Relaxed crystal structures

Sr3La(CN2)2F5 (Cm), relaxed in HSE06:
{"group": "Cm", "cell": {"a": 6.595, "b": 11.555, "c": 6.573, "beta": 119.92}, "sites": [["Sr", "2a", 0, 0, 0], ["Sr", "4b", 0.1706, 0.343, 0.3328], ["La", "2a", 0.3325, 0, 0.6668], ["C", "4b", 0.1884, 0.2488, 0.8242], ["N", "4b", 0.1174, 0.3373, 0.7065], ["N", "4b", 0.261, 0.1599, 0.9393], ["F", "2a", 0.4104, 0, 0.3386], ["F", "2a", 0.6586, 0, 0.0692], ["F", "2a", 0.9248, 0, 0.589], ["F", "4b", 0.0618, 0.1395, 0.3389]]}

LaMg3(CN2)2F5 (Cm), relaxed in HSE06:
{"group": "Cm", "cell": {"a": 6.025, "b": 10.527, "c": 7.363, "beta": 128.21}, "sites": [["Mg", "2a", 0, 0, 0], ["Mg", "4b", 0.1029, 0.3607, 0.38], ["La", "2a", 0.269, 0, 0.7079], ["C", "4b", 0.2262, 0.2543, 0.9562], ["N", "4b", 0.1851, 0.3645, 0.8993], ["N", "4b", 0.275, 0.1425, 1.0162], ["F", "2a", 0.3063, 0, 0.3502], ["F", "2a", 0.7759, 0, 0.3184], ["F", "2a", 0.8263, 0, 0.6574], ["F", "4b", -0.0378, 0.2252, 0.4721]]}

Ca3La(CN2)2F5 (Cm), relaxed in HSE06:
{"group": "Cm", "cell": {"a": 6.307, "b": 11.234, "c": 6.397, "beta": 119.67}, "sites": [["Ca", "2a", 0, 0, 0], ["Ca", "4b", 0.1632, 0.3487, 0.337], ["La", "2a", 0.3336, 0, 0.6736], ["C", "4b", 0.2043, 0.2495, 0.8373], ["N", "4b", 0.1457, 0.3419, 0.7214], ["N", "4b", 0.2659, 0.1565, 0.9514], ["F", "2a", 0.4015, 0, 0.3327], ["F", "2a", 0.678, 0, 0.0909], ["F", "2a", 0.913, 0, 0.5879], ["F", "4b", 0.0571, 0.1518, 0.3441]]}

Ba3La(CN2)2F5 (Cm), relaxed in HSE06:
{"group": "Cm", "cell": {"a": 6.914, "b": 11.969, "c": 6.851, "beta": 120.74}, "sites": [["Ba", "2a", 0, 0, 0], ["Ba", "4b", 0.1789, 0.3379, 0.3394], ["La", "2a", 0.3362, 0, 0.6677], ["C", "4b", 0.1792, 0.2512, 0.8229], ["N", "4b", 0.1019, 0.3362, 0.7077], ["N", "4b", 0.2572, 0.1661, 0.9352], ["F", "2a", 0.4191, 0, 0.3548], ["F", "2a", 0.6416, 0, 0.0578], ["F", "2a", 0.9445, 0, 0.5957], ["F", "4b", 0.075, 0.1305, 0.3556]]}

Ra3La(CN2)2F5 (Cm), relaxed in HSE06:
{"group": "Cm", "cell": {"a": 7.121, "b": 12.179, "c": 7.274, "beta": 122.72}, "sites": [["Ra", "2a", 0, 0, 0], ["Ra", "4b", 0.1857, 0.3323, 0.3441], ["La", "2a", 0.3453, 0, 0.641], ["C", "4b", 0.1527, 0.268, 0.8532], ["N", "4b", 0.0839, 0.3339, 0.6998], ["N", "4b", 0.2205, 0.204, 1.0047], ["F", "2a", 0.4306, 0, 0.3579], ["F", "2a", 0.5953, 0, 0.0316], ["F", "2a", 0.998, 0, 0.6321], ["F", "4b", 0.076, 0.1218, 0.3576]]}

LaCd3(CN2)2F5 (Cm), relaxed in HSE06:
{"group": "Cm", "cell": {"a": 6.425, "b": 11.605, "c": 6.475, "beta": 124.48}, "sites": [["Cd", "2a", 0, 0, 0], ["Cd", "4b", 0.1859, 0.3483, 0.3829], ["La", "2a", 0.3634, 0, 0.7036], ["C", "4b", 0.2901, 0.2614, 0.8815], ["N", "4b", 0.2236, 0.3533, 0.7651], ["N", "4b", 0.3514, 0.1693, 0.9885], ["F", "2a", 0.3807, 0, 0.3376], ["F", "2a", 0.7191, 0, 0.1306], ["F", "2a", 0.9551, 0, 0.6206], ["F", "4b", 0.0988, 0.1584, 0.4225]]}
